Relaxed surfaces of La3YIn4Bi4Sb4 (Pm)

Miller indices refer to the conventional cell with roughly a = 4.6 Å, b = 4.4 Å, c = 23.9 Å, beta = 99.9°. A slab's termination, or an adsorbate's site, needn't be the most stable one. Unless it was free, the lattice is the bulk crystal's, which may come from another functional.

A (001) slab (4 Bi, 4 In, 3 La, 4 Sb and 1 Y atoms), relaxed in r2SCAN+rVV10 with the first 8 atoms held:
16
Lattice="4.4049 0 0 0 4.6041 0 0 0 37.0681" pbc="T T F"
Y 2.202 3.433 13.969
Sb 0 1.144 14.852
In 2.202 4.536 16.957
In 0 2.499 17.373
Sb 2.202 1.376 19.452
La 0 3.692 20.466
Bi 0 1.387 23.085
Bi 2.202 3.676 23.128
Sb 2.202 3.426 8.12
La 0 1.125 8.757
Bi 2.202 1.14 11.497
Bi 0 3.452 11.465
La 2.202 1.378 25.765
Sb 0 3.68 26.751
In 2.202 3.688 29.117
In 0 1.389 29.15

A (001) slab (4 Bi, 4 In, 3 La, 4 Sb and 1 Y atoms), relaxed in r2SCAN+rVV10 with the first 8 atoms held:
16
Lattice="4.4049 0 0 0 4.6041 0 0 0 37.0728" pbc="T T F"
Bi 0 3.465 13.95
Bi 2.202 1.151 13.983
Y 2.202 3.433 16.461
Sb 0 1.144 17.344
In 2.202 4.536 19.45
In 0 2.499 19.865
Sb 2.202 1.376 21.945
La 0 3.692 22.958
In 2.202 1.163 7.933
In 0 3.465 7.961
Sb 2.202 3.466 10.334
La 0 1.164 11.305
Bi 0 1.389 25.588
Bi 2.202 3.678 25.626
La 2.202 1.399 28.333
Sb 0 3.703 28.999

A (11-4) slab (16 Bi, 16 In, 12 La, 16 Sb and 4 Y atoms), relaxed in r2SCAN+rVV10 with the first 32 atoms held:
64
Lattice="6.3719 0 0 -2.3938 25.5319 0 0 0 25.3575" pbc="T T F"
La -0.377 10.52 10.782
La -1.55 23.414 10.754
Sb 1.627 22.481 11.137
Bi 2.504 0.921 11.198
Bi 5.681 0.948 11.177
In 1.755 6.895 11.214
In 5.132 7.348 11.222
Sb 2.799 9.581 11.167
Bi 1.284 13.55 11.232
Bi 4.46 13.586 11.207
In 0.59 19.799 11.189
In 3.983 20.232 11.222
Sb 4.153 4.662 11.336
Sb 2.944 17.554 11.27
Y 0.958 3.844 11.67
La -0.252 16.615 11.655
La 2.95 11.754 13.716
La 1.777 24.648 13.687
Bi 2.636 2.183 14.111
Bi 5.831 2.155 14.132
In 5.082 8.129 14.148
Sb -0.247 10.816 14.1
Bi 1.415 14.82 14.14
In 3.917 21.033 14.123
Sb -1.418 23.715 14.07
In 2.087 8.583 14.155
Bi 4.611 14.784 14.165
Sb -0.102 18.788 14.203
In 0.938 21.467 14.156
Sb 1.108 5.896 14.269
Y 4.285 5.078 14.604
La 3.075 17.849 14.589
La 1.523 22.199 8.039
La 2.701 9.298 8.065
Bi 0.066 25.259 8.117
Sb -0.504 8.342 8.189
Bi 1.189 12.311 8.177
Sb -1.676 21.242 8.178
In 4.848 5.632 8.305
Bi 4.393 12.325 8.304
Sb -0.441 16.282 8.319
In 3.762 18.508 8.282
Bi 3.185 25.254 8.257
In 1.792 6.02 8.399
In 0.731 18.842 8.407
Sb 0.769 3.421 8.478
La 2.775 15.357 8.765
Y 4.015 2.63 8.935
La 1.146 0.381 16.571
La -0.085 13.006 16.604
In 0.806 22.436 16.933
Bi 5.903 3.408 17.05
In 1.901 9.54 16.96
Sb 1.969 25.001 17.019
In 5.24 9.853 17.057
Sb 3.123 12.087 17.052
Bi 4.686 16.046 17.071
In 4.144 22.768 17.059
Bi 2.724 3.442 17.203
Y 1.242 6.292 17.161
Sb 4.435 7.082 17.177
Bi 1.498 16.07 17.192
Sb 3.191 20.044 17.162
La -0.011 19.092 17.301

A (10-4) slab (12 Bi, 12 In, 9 La, 12 Sb and 3 Y atoms), relaxed in r2SCAN+rVV10 with the first 16 atoms held:
48
Lattice="4.4049 0 0 0 27.5499 0 0 0 25.739" pbc="T T F"
Sb 2.202 1.317 11.753
In 2.202 4.192 11.823
Bi 2.202 10.89 11.847
Sb 2.202 15.225 11.793
Bi 2.202 24.537 11.807
In 2.202 18.107 11.856
La 2.202 7.459 12.448
Y 2.202 21.234 12.468
La 0 13.155 13.244
La 0 26.802 13.206
In 0 2.516 13.833
Bi 0 9.723 13.847
In 0 16.418 13.833
Bi 0 23.362 13.802
Sb 0 5.389 13.898
Sb 0 19.276 13.986
In 2.202 6.655 7.693
Bi 2.202 26.621 7.676
Bi 2.202 13.115 7.755
In 2.202 20.555 7.755
Sb 2.202 3.782 7.943
Sb 2.202 17.701 7.941
La 2.202 9.794 8.705
Y 2.202 23.475 8.896
La 0 1.542 9.248
La 0 15.484 9.3
Bi 0 25.786 9.711
In 0 4.813 9.779
Bi 0 12.177 9.763
In 0 18.706 9.785
Sb 0 7.711 9.92
Sb 0 21.556 10.078
Sb 2.202 26.516 15.729
Sb 2.202 12.898 15.763
In 2.202 1.853 15.869
Bi 2.202 8.432 15.935
In 2.202 15.792 15.893
Bi 2.202 22.086 15.887
Y 2.202 18.931 16.278
La 2.202 5.112 16.384
La 0 10.827 16.987
La 0 24.439 16.953
Sb 0 2.885 17.707
Sb 0 16.895 17.71
Bi 0 7.492 17.937
Bi 0 21.066 17.88
In 0 0.019 17.962
In 0 13.998 17.962

A (102) slab (12 Bi, 12 In, 9 La, 12 Sb and 3 Y atoms), relaxed in r2SCAN+rVV10 with the first 16 atoms held:
48
Lattice="4.4049 0 0 0 27.0321 0 0 0 26.2378" pbc="T T F"
In 2.202 17.687 11.828
Sb 0 20.117 11.847
In 2.202 4.074 11.934
Sb 0 6.469 11.902
Bi 0 10.804 12.102
Bi 0 24.214 12.198
La 0 14.218 12.82
La 0 0.606 12.913
La 2.202 8.478 13.395
Y 2.202 22.012 13.405
Bi 2.202 11.893 14.115
Bi 2.202 25.312 14.208
Sb 2.202 16.226 14.313
In 0 18.589 14.267
Sb 2.202 2.61 14.41
In 0 5.011 14.378
In 2.202 16.021 7.215
In 2.202 1.9 7.454
Sb 0 3.996 7.874
Bi 0 8.692 7.965
Sb 0 18.042 7.993
Bi 0 22.227 8.022
La 0 12.034 9.048
La 0 25.597 9.078
La 2.202 6.093 9.345
Y 2.202 19.837 9.486
Bi 2.202 9.501 9.961
Bi 2.202 23.077 10.016
In 0 16.327 10.212
Sb 2.202 14.024 10.259
In 0 2.729 10.355
Sb 2.202 0.397 10.481
Sb 0 22.251 15.823
Sb 0 8.683 15.877
In 2.202 19.919 15.882
In 2.202 6.344 15.974
Bi 0 13.127 16.265
Bi 0 26.536 16.365
La 0 16.528 16.862
La 0 2.893 16.955
Y 2.202 24.062 17.021
La 2.202 10.588 17.199
Bi 2.202 13.918 18.264
Sb 2.202 18.539 18.308
Bi 2.202 0.167 18.398
Sb 2.202 4.953 18.395
In 0 7.031 18.928
In 0 20.601 18.886
